Relaxed structures from a DFT study of these cases:
- a 2-atom Mg cluster on bare α-Al2O3(0001)
- a single Mg adatom on bare α-Al2O3(0001)
- a 3-atom Mg cluster on bare α-Al2O3(0001)
- a 4-atom Mg cluster on bare α-Al2O3(0001)
- a 5-atom Mg cluster on bare α-Al2O3(0001)
- a 6-atom Mg cluster on bare α-Al2O3(0001)

They can include metastable forms and reference structures, such as a clean host or a free molecule. Learned potentials proposed many of the starting structures, and made any amorphous part.

A slab (Al56Mg5O84), relaxed in PBEsol with the first 35 atoms held:
145
Lattice="12.5758 0 0 -6.2879 10.891 0 0 0 25.3" pbc="T T F"
Al 0.001 0 2
Al 8.085 1.556 2
Al 3.594 3.112 2
Al -0.897 4.668 2
Al 7.187 6.224 2
Al 2.696 7.78 2
Al -1.796 9.336 2
O 11.002 0.59 2.137
O 1.299 1.069 2.137
O 3.871 1.453 2.137
O 6.511 2.146 2.137
O 9.383 2.625 2.137
O -0.621 3.009 2.137
O 2.019 3.702 2.137
O 4.892 4.181 2.137
O 7.464 4.565 2.137
O -2.472 5.258 2.137
O 0.401 5.737 2.137
O 2.972 6.121 2.137
O 5.612 6.814 2.137
O -4.091 7.293 2.137
O -1.519 7.677 2.137
O 1.121 8.369 2.137
O 3.994 8.848 2.137
O 6.565 9.233 2.137
O -3.37 9.925 2.137
O -0.498 10.404 2.137
O 2.074 10.789 2.137
Al 5.39 1.038 3.002
Al 0.899 2.593 3.002
Al 8.984 4.149 3.002
Al 4.492 5.705 3.002
Al 0.001 7.261 3.002
Al -4.49 8.817 3.002
Al 3.594 10.373 3.002
Al 2.702 0.528 3.295
Al 10.781 2.085 3.301
Al 6.284 3.623 3.296
Al 1.795 5.186 3.307
Al -2.684 6.733 3.288
Al 5.381 8.294 3.287
Al 0.899 9.856 3.295
O 4.258 0.047 4.302
O 6.804 0.553 4.298
O 9.604 0.932 4.293
O -0.238 1.616 4.317
O 2.281 2.111 4.296
O 5.094 2.475 4.285
O 7.874 3.188 4.28
O 10.386 3.678 4.294
O 0.605 4.039 4.301
O 3.367 4.732 4.303
O 5.877 5.219 4.272
O 8.696 5.626 4.293
O -1.111 6.292 4.287
O 1.401 6.773 4.294
O 4.201 7.172 4.304
O 6.974 7.842 4.276
O -3.086 8.349 4.28
O -0.266 8.705 4.267
O 2.5 9.395 4.284
O 5.019 9.902 4.316
O -4.782 10.271 4.289
Al 0.024 0.025 5.222
Al 8.089 1.579 5.197
Al 3.578 3.096 5.207
Al -0.892 4.682 5.212
Al 7.155 6.198 5.151
Al 2.67 7.769 5.213
Al -1.744 9.316 5.164
Al -4.482 8.817 5.471
Al 3.593 10.377 5.52
Al 5.376 1.032 5.649
Al 0.88 2.623 5.64
Al 9.001 4.151 5.627
Al 4.455 5.689 5.635
Al 0.025 7.247 5.648
O 6.71 2.051 6.449
O 5.802 6.695 6.44
O -0.702 10.264 6.443
O 8.441 0.068 6.529
O 1.072 0.986 6.515
O 3.854 1.674 6.498
O 9.183 2.534 6.489
O -0.641 3.224 6.546
O 2.18 3.607 6.536
O 4.707 4.054 6.465
O 7.472 4.809 6.453
O -2.281 5.178 6.466
O 0.207 5.632 6.518
O 2.982 6.372 6.521
O 8.304 7.289 6.534
O -1.517 7.903 6.458
O 1.317 8.272 6.477
O 3.833 8.814 6.542
O 6.636 9.399 6.525
O 11.113 0.404 6.625
O -3.311 9.754 6.584
Al 6.283 3.624 7.377
Al -2.643 6.738 7.395
Al 5.378 8.236 7.378
Al 0.891 9.842 7.511
Al 2.717 0.572 7.578
Al 10.713 2.18 7.609
Al 1.8 5.218 7.577
Al 8.046 1.596 7.822
Al 3.629 3.144 7.83
Al -0.924 4.718 7.839
Al 7.18 6.178 7.76
Al -1.741 9.347 7.781
Al 0.001 0.059 7.874
Al 2.669 7.748 7.866
Al -4.46 8.873 8.03
Al 3.588 10.417 8.197
O 6.89 0.459 8.532
O 6.03 5.082 8.587
O 8.741 5.835 8.61
O 6.808 7.787 8.561
O -2.935 8.225 8.627
O 2.32 9.326 8.635
O -4.769 10.468 8.646
O -2.166 10.875 8.584
O 9.58 1.165 8.652
O -0.423 1.578 8.713
O 2.481 2.04 8.7
O 5.164 2.651 8.692
O 7.665 3.151 8.666
O -2.111 3.657 8.698
O 0.598 4.299 8.717
O 3.249 4.691 8.661
O -1.321 6.271 8.702
O 1.524 6.687 8.697
O 4.28 7.343 8.708
O -0.254 8.899 8.68
O 5.157 9.751 8.7
Al 0.9 2.64 8.833
Al 5.386 0.945 9.355
Al 8.932 4.213 9.365
Al 4.519 5.675 9.38
Al 0.02 7.255 9.405
Mg 5.603 8.31 10.091
Mg 6.262 3.53 10.179
Mg -2.777 6.944 10.173
Mg -0.394 9.582 10.777
Mg 7.093 6.068 11.369

A slab (Al56Mg5O84), relaxed in rev-vdW-DF2 with the first 35 atoms held:
145
Lattice="12.5758 0 0 -6.2879 10.891 0 0 0 25.3" pbc="T T F"
Al 0.001 0 2
Al 8.085 1.556 2
Al 3.594 3.112 2
Al -0.897 4.668 2
Al 7.187 6.224 2
Al 2.696 7.78 2
Al -1.796 9.336 2
O 11.002 0.59 2.137
O 1.299 1.069 2.137
O 3.871 1.453 2.137
O 6.511 2.146 2.137
O 9.383 2.625 2.137
O -0.621 3.009 2.137
O 2.019 3.702 2.137
O 4.892 4.181 2.137
O 7.464 4.565 2.137
O -2.472 5.258 2.137
O 0.401 5.737 2.137
O 2.972 6.121 2.137
O 5.612 6.814 2.137
O -4.091 7.293 2.137
O -1.519 7.677 2.137
O 1.121 8.369 2.137
O 3.994 8.848 2.137
O 6.565 9.233 2.137
O -3.37 9.925 2.137
O -0.498 10.404 2.137
O 2.074 10.789 2.137
Al 5.39 1.038 3.002
Al 0.899 2.593 3.002
Al 8.984 4.149 3.002
Al 4.492 5.705 3.002
Al 0.001 7.261 3.002
Al -4.49 8.817 3.002
Al 3.594 10.373 3.002
Al 2.702 0.528 3.303
Al 10.781 2.084 3.309
Al 6.284 3.623 3.303
Al 1.795 5.186 3.315
Al -2.684 6.733 3.296
Al 5.381 8.295 3.296
Al 0.899 9.856 3.303
O 4.256 0.046 4.313
O 6.803 0.553 4.307
O 9.604 0.934 4.305
O -0.238 1.615 4.326
O 2.283 2.109 4.305
O 5.093 2.477 4.294
O 7.872 3.186 4.29
O 10.386 3.678 4.302
O 0.605 4.04 4.309
O 3.368 4.732 4.31
O 5.88 5.219 4.281
O 8.695 5.627 4.302
O -1.112 6.29 4.296
O 1.403 6.774 4.303
O 4.202 7.173 4.313
O 6.973 7.841 4.288
O -3.085 8.348 4.293
O -0.268 8.707 4.277
O 2.498 9.396 4.295
O 5.019 9.902 4.328
O -4.781 10.271 4.301
Al 0.024 0.025 5.234
Al 8.087 1.577 5.21
Al 3.577 3.098 5.218
Al -0.892 4.679 5.222
Al 7.157 6.198 5.166
Al 2.672 7.771 5.224
Al -1.745 9.315 5.179
Al -4.483 8.816 5.492
Al 3.592 10.38 5.546
Al 9 4.151 5.64
Al 4.456 5.689 5.647
Al 5.375 1.032 5.663
Al 0.882 2.623 5.659
Al 0.026 7.247 5.663
O 8.433 0.072 6.546
O 1.076 0.982 6.532
O 3.853 1.673 6.517
O 6.704 2.054 6.469
O 9.183 2.536 6.508
O 2.185 3.61 6.546
O 4.711 4.056 6.482
O 7.473 4.806 6.474
O -2.283 5.179 6.483
O 0.209 5.63 6.536
O 2.984 6.37 6.536
O 5.802 6.695 6.459
O -1.517 7.902 6.48
O 1.316 8.274 6.495
O 6.631 9.399 6.546
O -0.702 10.264 6.462
O 11.114 0.414 6.648
O -0.643 3.225 6.556
O 8.307 7.284 6.556
O 3.833 8.809 6.559
O -3.314 9.753 6.609
Al 6.281 3.628 7.4
Al -2.642 6.733 7.417
Al 5.378 8.235 7.395
Al 0.888 9.845 7.529
Al 2.718 0.575 7.597
Al 10.717 2.182 7.621
Al 1.803 5.214 7.592
Al 8.038 1.6 7.844
Al 7.182 6.175 7.787
Al -1.737 9.348 7.81
Al 0.003 0.066 7.893
Al 3.629 3.144 7.853
Al -0.919 4.716 7.863
Al 2.671 7.746 7.886
Al -4.456 8.874 8.077
Al 3.588 10.424 8.278
O 6.889 0.46 8.565
O 6.024 5.088 8.619
O 8.742 5.827 8.646
O 6.81 7.786 8.594
O -2.164 10.878 8.61
O 9.574 1.177 8.684
O -0.418 1.582 8.743
O 2.478 2.045 8.729
O 5.162 2.652 8.726
O 7.663 3.155 8.696
O -2.106 3.656 8.718
O 0.601 4.289 8.743
O 3.248 4.689 8.684
O -1.314 6.269 8.729
O 1.526 6.685 8.714
O 4.279 7.344 8.737
O -2.932 8.223 8.662
O -0.252 8.897 8.711
O 2.318 9.324 8.666
O 5.16 9.759 8.734
O -4.771 10.472 8.675
Al 0.901 2.637 8.945
Al 5.382 0.946 9.393
Al 8.941 4.201 9.398
Al 4.507 5.676 9.414
Al 0.031 7.25 9.443
Mg 5.596 8.317 10.132
Mg 6.26 3.545 10.212
Mg -2.767 6.931 10.207
Mg -0.314 9.593 10.815
Mg 7.102 6.093 11.443

A slab (Al56Mg6O84), relaxed in r2SCAN+rVV10 with the first 35 atoms held:
146
Lattice="12.5758 0 0 -6.2879 10.891 0 0 0 25.3" pbc="T T F"
Al 0.001 0 2
Al 8.085 1.556 2
Al 3.594 3.112 2
Al -0.897 4.668 2
Al 7.187 6.224 2
Al 2.696 7.78 2
Al -1.796 9.336 2
O 11.002 0.59 2.137
O 1.299 1.069 2.137
O 3.871 1.453 2.137
O 6.511 2.146 2.137
O 9.383 2.625 2.137
O -0.621 3.009 2.137
O 2.019 3.702 2.137
O 4.892 4.181 2.137
O 7.464 4.565 2.137
O -2.472 5.258 2.137
O 0.401 5.737 2.137
O 2.972 6.121 2.137
O 5.612 6.814 2.137
O -4.091 7.293 2.137
O -1.519 7.677 2.137
O 1.121 8.369 2.137
O 3.994 8.848 2.137
O 6.565 9.233 2.137
O -3.37 9.925 2.137
O -0.498 10.404 2.137
O 2.074 10.789 2.137
Al 5.39 1.038 3.002
Al 0.899 2.593 3.002
Al 8.984 4.149 3.002
Al 4.492 5.705 3.002
Al 0.001 7.261 3.002
Al -4.49 8.817 3.002
Al 3.594 10.373 3.002
Al 2.699 0.519 3.29
Al 10.775 2.075 3.279
Al 6.288 3.623 3.283
Al 1.797 5.192 3.286
Al -2.689 6.74 3.281
Al 5.383 8.304 3.287
Al 0.903 9.852 3.284
O 4.248 0.05 4.302
O 6.779 0.558 4.266
O 9.603 0.935 4.263
O -0.203 1.614 4.283
O 2.295 2.11 4.29
O 5.089 2.493 4.292
O 7.868 3.185 4.265
O 10.396 3.675 4.275
O 0.612 4.041 4.266
O 3.375 4.708 4.301
O 5.887 5.233 4.285
O 8.695 5.617 4.28
O -1.112 6.294 4.264
O 1.424 6.775 4.287
O 4.206 7.146 4.283
O 6.953 7.842 4.307
O -3.106 8.36 4.291
O -0.277 8.705 4.266
O 2.492 9.398 4.266
O 5.007 9.891 4.289
O -4.79 10.288 4.324
Al 8.084 1.55 5.145
Al 12.547 0.01 5.219
Al 3.581 3.081 5.227
Al -0.888 4.693 5.168
Al 7.188 6.213 5.186
Al 2.709 7.799 5.195
Al -1.763 9.312 5.174
Al 0.897 2.608 5.515
Al 4.475 5.696 5.521
Al -4.514 8.839 5.548
Al 5.379 1.03 5.627
Al 8.991 4.152 5.596
Al 0.026 7.25 5.627
Al 3.592 10.363 5.62
O 8.358 0.12 6.423
O 6.701 2.045 6.431
O 9.185 2.516 6.414
O 7.472 4.808 6.443
O -2.273 5.148 6.43
O 0.207 5.619 6.443
O -1.525 7.899 6.442
O 1.334 8.266 6.428
O -0.711 10.273 6.431
O 11.197 0.492 6.453
O 3.892 1.682 6.506
O -0.59 3.189 6.476
O 2.137 3.551 6.527
O 4.724 4.108 6.52
O 3.039 6.285 6.531
O 8.286 7.239 6.485
O 3.806 8.748 6.469
O 6.591 9.462 6.544
O 1.089 1.115 6.625
O 5.701 6.628 6.585
O -3.3 9.76 6.643
Al 10.726 2.079 7.335
Al 6.349 3.605 7.356
Al -2.646 6.727 7.364
Al 0.903 9.857 7.354
Al 2.763 0.54 7.64
Al 1.769 5.208 7.56
Al 5.318 8.371 7.601
Al 8.082 1.548 7.736
Al -0.903 4.701 7.769
Al 7.211 6.22 7.81
Al 2.645 7.819 7.819
Al -1.723 9.329 7.827
Al 12.507 0.026 7.884
Al 3.666 3.079 7.875
Al 0.948 2.573 8.186
Al 4.492 5.762 8.21
Al -4.463 8.881 8.296
O 6.936 0.42 8.534
O 10.502 3.55 8.55
O 9.636 1.142 8.575
O 7.719 3.146 8.555
O 0.601 4.212 8.585
O 3.241 4.651 8.59
O 8.776 5.803 8.565
O -1.291 6.239 8.603
O 1.502 6.693 8.576
O 4.183 7.388 8.637
O 6.814 7.788 8.578
O -0.186 8.862 8.573
O 2.273 9.373 8.625
O -0.442 1.613 8.684
O 2.501 2.022 8.675
O 5.215 2.653 8.704
O 6.058 5.079 8.657
O -2.909 8.188 8.675
O 5.046 9.857 8.673
O -4.793 10.513 8.664
O -2.091 10.876 8.653
Al 9.006 4.186 9.289
Al 5.466 0.982 9.375
Al 0.035 7.209 9.402
Al 3.513 10.408 9.361
Mg 10.736 2.191 10.089
Mg 6.364 3.619 10.128
Mg -2.612 6.7 10.179
Mg 0.847 9.68 10.175
Mg 8.047 1.365 11.465
Mg 8.971 4.222 12.018

A slab (Al56Mg6O84), relaxed in r2SCAN+rVV10 with the first 35 atoms held:
146
Lattice="12.5758 0 0 -6.2879 10.891 0 0 0 25.3" pbc="T T F"
Al 0.001 0 2
Al 8.085 1.556 2
Al 3.594 3.112 2
Al -0.897 4.668 2
Al 7.187 6.224 2
Al 2.696 7.78 2
Al -1.796 9.336 2
O 11.002 0.59 2.137
O 1.299 1.069 2.137
O 3.871 1.453 2.137
O 6.511 2.146 2.137
O 9.383 2.625 2.137
O -0.621 3.009 2.137
O 2.019 3.702 2.137
O 4.892 4.181 2.137
O 7.464 4.565 2.137
O -2.472 5.258 2.137
O 0.401 5.737 2.137
O 2.972 6.121 2.137
O 5.612 6.814 2.137
O -4.091 7.293 2.137
O -1.519 7.677 2.137
O 1.121 8.369 2.137
O 3.994 8.848 2.137
O 6.565 9.233 2.137
O -3.37 9.925 2.137
O -0.498 10.404 2.137
O 2.074 10.789 2.137
Al 5.39 1.038 3.002
Al 0.899 2.593 3.002
Al 8.984 4.149 3.002
Al 4.492 5.705 3.002
Al 0.001 7.261 3.002
Al -4.49 8.817 3.002
Al 3.594 10.373 3.002
Al 2.697 0.511 3.286
Al 10.775 2.074 3.287
Al 6.293 3.628 3.282
Al 1.799 5.189 3.275
Al -2.695 6.746 3.285
Al 5.394 8.3 3.278
Al 0.895 9.857 3.28
O 4.274 0.071 4.274
O 6.79 0.563 4.272
O 9.601 0.935 4.277
O -0.213 1.618 4.294
O 2.295 2.121 4.28
O 5.108 2.493 4.275
O 7.884 3.176 4.287
O 10.409 3.661 4.316
O 0.597 4.039 4.287
O 3.372 4.717 4.292
O 5.895 5.222 4.278
O 8.711 5.591 4.282
O -1.117 6.293 4.276
O 1.399 6.776 4.267
O 4.208 7.151 4.268
O 6.973 7.845 4.277
O -3.095 8.344 4.278
O -0.29 8.709 4.274
O 2.478 9.4 4.266
O 4.989 9.895 4.276
O -4.787 10.289 4.295
Al 2.692 7.783 5.126
Al 8.088 1.554 5.169
Al 3.612 3.087 5.176
Al -0.904 4.706 5.185
Al 7.209 6.226 5.15
Al -1.806 9.341 5.175
Al 6.263 10.882 5.194
Al 0.894 2.583 5.505
Al 5.384 1.03 5.615
Al 9.004 4.128 5.641
Al 4.501 5.695 5.586
Al -0.022 7.276 5.601
Al -4.471 8.824 5.627
Al 3.594 10.389 5.606
O 8.35 0.106 6.434
O 0.206 5.626 6.439
O 2.979 6.342 6.427
O 5.799 6.686 6.443
O 1.309 8.258 6.44
O 3.804 8.739 6.441
O 6.556 9.462 6.449
O -0.68 10.278 6.432
O 11.181 0.456 6.492
O 3.884 1.69 6.469
O 6.698 2.037 6.457
O 9.203 2.493 6.502
O 2.147 3.582 6.493
O 4.695 4.077 6.479
O 7.46 4.773 6.476
O -2.267 5.14 6.494
O 8.302 7.17 6.464
O -1.514 7.895 6.478
O -3.178 9.837 6.459
O 1.118 1.055 6.56
O -0.506 3.163 6.626
Al 1.791 5.224 7.287
Al 5.395 8.286 7.31
Al 0.885 9.862 7.319
Al 6.295 3.611 7.357
Al 2.73 0.495 7.548
Al -2.68 6.773 7.498
Al 10.724 2.016 7.592
Al 7.181 6.217 7.72
Al 2.694 7.795 7.693
Al 8.07 1.527 7.766
Al 3.635 3.093 7.786
Al -0.94 4.689 7.824
Al -1.798 9.35 7.768
Al 6.275 10.844 7.818
Al 0.848 2.544 8.146
O 4.143 0.001 8.603
O 6.889 0.413 8.568
O -0.419 1.488 8.646
O 2.448 2.039 8.595
O 7.691 3.103 8.621
O 10.503 3.567 8.646
O 3.2 4.681 8.611
O 1.555 6.643 8.553
O 4.245 7.359 8.569
O 6.779 7.791 8.551
O -2.931 8.241 8.604
O 2.263 9.324 8.59
O -4.76 10.401 8.609
O 9.553 1.04 8.672
O 5.169 2.699 8.669
O 0.66 4.238 8.65
O 6.027 5.112 8.688
O 8.686 5.808 8.669
O -1.252 6.236 8.655
O -0.244 8.904 8.656
O 5.126 9.728 8.678
Al 0.021 7.266 9.244
Al -4.44 8.813 9.248
Al 5.341 1.03 9.35
Al 8.997 4.14 9.279
Al 4.463 5.746 9.253
Al 3.571 10.323 9.266
Mg 1.804 5.142 9.995
Mg 6.423 3.518 10.142
Mg 5.528 8.311 10.104
Mg 0.783 9.978 10.094
Mg 8.179 6.348 10.695
Mg 2.676 7.822 11.129

A slab (Al56Mg6O84), relaxed in r2SCAN+rVV10 with the first 35 atoms held:
146
Lattice="12.5758 0 0 -6.2879 10.891 0 0 0 25.3" pbc="T T F"
Al 0.001 0 2
Al 8.085 1.556 2
Al 3.594 3.112 2
Al -0.897 4.668 2
Al 7.187 6.224 2
Al 2.696 7.78 2
Al -1.796 9.336 2
O 11.002 0.59 2.137
O 1.299 1.069 2.137
O 3.871 1.453 2.137
O 6.511 2.146 2.137
O 9.383 2.625 2.137
O -0.621 3.009 2.137
O 2.019 3.702 2.137
O 4.892 4.181 2.137
O 7.464 4.565 2.137
O -2.472 5.258 2.137
O 0.401 5.737 2.137
O 2.972 6.121 2.137
O 5.612 6.814 2.137
O -4.091 7.293 2.137
O -1.519 7.677 2.137
O 1.121 8.369 2.137
O 3.994 8.848 2.137
O 6.565 9.233 2.137
O -3.37 9.925 2.137
O -0.498 10.404 2.137
O 2.074 10.789 2.137
Al 5.39 1.038 3.002
Al 0.899 2.593 3.002
Al 8.984 4.149 3.002
Al 4.492 5.705 3.002
Al 0.001 7.261 3.002
Al -4.49 8.817 3.002
Al 3.594 10.373 3.002
Al 2.694 0.519 3.286
Al 10.781 2.077 3.286
Al 6.293 3.638 3.284
Al 1.798 5.185 3.286
Al -2.702 6.742 3.284
Al 5.394 8.291 3.285
Al 0.899 9.854 3.281
O 4.286 0.068 4.281
O 6.81 0.561 4.291
O 9.595 0.923 4.281
O -0.222 1.61 4.302
O 2.311 2.114 4.302
O 5.094 2.482 4.281
O 7.861 3.163 4.285
O 10.38 3.661 4.275
O 0.608 4.056 4.302
O 3.371 4.74 4.275
O 5.888 5.229 4.269
O 8.699 5.596 4.269
O -1.101 6.282 4.281
O 1.392 6.789 4.282
O 4.2 7.171 4.285
O 6.975 7.847 4.269
O -3.075 8.337 4.285
O -0.296 8.728 4.291
O 2.472 9.382 4.291
O 4.993 9.907 4.281
O -4.766 10.271 4.275
Al 8.109 1.562 5.208
Al 3.591 3.144 5.186
Al -0.924 4.649 5.186
Al 7.187 6.224 5.17
Al 2.689 7.756 5.208
Al -1.813 9.353 5.208
Al -6.258 10.877 5.186
Al 5.4 1.04 5.51
Al -0.007 7.268 5.51
Al 3.592 10.363 5.51
Al 0.899 2.594 5.619
Al 8.976 4.147 5.621
Al 4.494 5.713 5.621
Al -4.485 8.812 5.621
O 4.709 4.062 6.435
O 7.461 4.793 6.443
O -2.278 5.159 6.435
O 5.81 6.702 6.443
O 8.29 7.177 6.443
O 6.553 9.45 6.435
O 8.436 0.065 6.522
O 1.099 0.958 6.48
O 6.652 2.022 6.5
O 9.17 2.519 6.465
O -0.618 3.238 6.48
O 2.216 3.584 6.48
O 2.987 6.359 6.465
O -1.483 7.862 6.5
O 1.228 8.222 6.522
O 3.816 8.787 6.5
O -3.172 9.793 6.465
O -0.679 10.385 6.522
O 11.09 0.417 6.59
O 3.977 1.616 6.59
O 0.207 5.747 6.59
Al 6.296 3.701 7.375
Al -2.759 6.713 7.375
Al 5.448 8.257 7.375
Al 2.666 0.468 7.55
Al 10.751 2.125 7.55
Al 1.856 5.186 7.55
Al 0.899 9.854 7.577
Al 8.091 1.627 7.839
Al 3.607 3.154 7.807
Al -0.94 4.659 7.807
Al 7.187 6.224 7.806
Al 2.754 7.74 7.839
Al -1.859 9.305 7.839
Al -6.258 10.859 7.807
Al 5.347 1.011 8.179
Al 0.046 7.237 8.179
Al 3.592 10.424 8.179
O 6.934 0.488 8.585
O 9.602 1.161 8.631
O -0.386 1.522 8.625
O 2.469 2.015 8.625
O 5.167 2.692 8.64
O 7.676 3.172 8.628
O 10.495 3.59 8.608
O 0.615 4.242 8.625
O 3.252 4.676 8.608
O 6.015 5.107 8.61
O 8.741 5.767 8.61
O -1.32 6.24 8.64
O 1.595 6.664 8.631
O 4.3 7.325 8.628
O 6.806 7.797 8.61
O -2.991 8.173 8.629
O -0.295 8.872 8.585
O 2.346 9.311 8.585
O 5.138 9.739 8.64
O -4.762 10.406 8.608
O -2.212 10.847 8.631
Al 0.899 2.594 8.859
Al 9.018 4.131 9.396
Al 4.459 5.685 9.396
Al -4.492 8.856 9.396
Mg 6.292 3.577 10.134
Mg -2.649 6.772 10.134
Mg 5.342 8.322 10.134
Mg 8.352 4.945 11.964
Mg 5.498 5.854 11.964
Mg 7.711 7.87 11.963

A slab (Al56Mg6O84), relaxed in r2SCAN+rVV10 with the first 35 atoms held:
146
Lattice="12.5758 0 0 -6.2879 10.891 0 0 0 25.3" pbc="T T F"
Al 0.001 0 2
Al 8.085 1.556 2
Al 3.594 3.112 2
Al -0.897 4.668 2
Al 7.187 6.224 2
Al 2.696 7.78 2
Al -1.796 9.336 2
O 11.002 0.59 2.137
O 1.299 1.069 2.137
O 3.871 1.453 2.137
O 6.511 2.146 2.137
O 9.383 2.625 2.137
O -0.621 3.009 2.137
O 2.019 3.702 2.137
O 4.892 4.181 2.137
O 7.464 4.565 2.137
O -2.472 5.258 2.137
O 0.401 5.737 2.137
O 2.972 6.121 2.137
O 5.612 6.814 2.137
O -4.091 7.293 2.137
O -1.519 7.677 2.137
O 1.121 8.369 2.137
O 3.994 8.848 2.137
O 6.565 9.233 2.137
O -3.37 9.925 2.137
O -0.498 10.404 2.137
O 2.074 10.789 2.137
Al 5.39 1.038 3.002
Al 0.899 2.593 3.002
Al 8.984 4.149 3.002
Al 4.492 5.705 3.002
Al 0.001 7.261 3.002
Al -4.49 8.817 3.002
Al 3.594 10.373 3.002
Al 2.695 0.515 3.287
Al 10.781 2.064 3.279
Al 6.283 3.633 3.279
Al 1.804 5.183 3.277
Al -2.698 6.754 3.285
Al 5.394 8.301 3.288
Al 0.897 9.854 3.289
O 4.279 0.066 4.282
O 6.782 0.547 4.277
O 9.577 0.947 4.296
O -0.22 1.624 4.271
O 2.298 2.118 4.266
O 5.111 2.492 4.268
O 7.883 3.164 4.276
O 10.384 3.676 4.283
O 0.614 4.056 4.277
O 3.382 4.738 4.261
O 5.92 5.229 4.294
O 8.697 5.598 4.278
O -1.129 6.269 4.301
O 1.392 6.797 4.29
O 4.217 7.152 4.277
O 6.977 7.851 4.273
O -3.073 8.339 4.299
O -0.294 8.705 4.295
O 2.453 9.386 4.316
O 4.975 9.89 4.275
O -4.777 10.266 4.277
Al 3.599 3.118 5.142
Al 8.05 1.524 5.178
Al -0.883 4.645 5.182
Al 7.197 6.268 5.19
Al 2.726 7.76 5.188
Al -1.795 9.358 5.217
Al 6.278 10.877 5.166
Al 8.979 4.152 5.473
Al -0.022 7.269 5.523
Al 5.384 1.029 5.623
Al 0.908 2.579 5.596
Al 4.515 5.725 5.615
Al -4.493 8.826 5.639
Al 3.574 10.352 5.644
O 11.177 0.493 6.425
O 1.102 0.959 6.439
O 3.866 1.681 6.448
O 6.713 2.051 6.434
O -0.611 3.246 6.447
O 2.215 3.595 6.422
O 4.701 4.08 6.425
O 2.963 6.339 6.436
O 8.357 0.147 6.502
O 7.543 4.72 6.509
O 0.206 5.663 6.479
O 5.825 6.696 6.48
O 8.305 7.186 6.46
O -1.469 7.854 6.544
O 3.771 8.712 6.475
O 6.555 9.453 6.472
O -3.171 9.844 6.474
O -0.701 10.32 6.503
O 9.204 2.631 6.57
O -2.388 5.067 6.578
O 1.173 8.182 6.644
Al 6.251 3.623 7.317
Al 1.845 5.167 7.324
Al 2.672 0.548 7.36
Al 10.826 2.041 7.358
Al 5.388 8.302 7.548
Al -2.733 6.811 7.588
Al 0.875 9.92 7.605
Al 3.594 3.111 7.734
Al 8.073 1.535 7.819
Al -0.863 4.654 7.815
Al 7.173 6.294 7.806
Al 2.744 7.788 7.837
Al 6.281 10.867 7.76
Al -1.831 9.432 7.858
Al 9.022 4.179 8.054
Al 0.007 7.35 8.203
O 9.65 1.137 8.645
O -0.394 1.568 8.557
O 2.429 2.001 8.571
O 5.162 2.707 8.557
O 7.709 3.139 8.629
O 0.698 4.22 8.576
O 3.2 4.679 8.576
O 6.045 5.098 8.59
O 8.692 5.785 8.607
O -1.248 6.219 8.576
O 4.241 7.276 8.642
O 6.811 7.805 8.648
O -2.987 8.301 8.616
O 2.33 9.342 8.632
O 5.109 9.809 8.585
O -4.738 10.493 8.626
O 4.076 0.085 8.73
O 6.903 0.521 8.667
O -2.021 3.525 8.651
O 1.551 6.629 8.666
O -0.308 8.97 8.665
Al 0.892 2.578 9.273
Al 4.517 5.677 9.312
Al -4.512 8.832 9.282
Al 3.598 10.351 9.28
Al 5.402 1.114 9.351
Mg 6.38 3.705 10.033
Mg 10.853 2.058 10.12
Mg 1.753 5.143 10.071
Mg 2.627 0.549 10.176
Mg 3.815 3.315 11.507
Mg 0.896 2.608 11.987
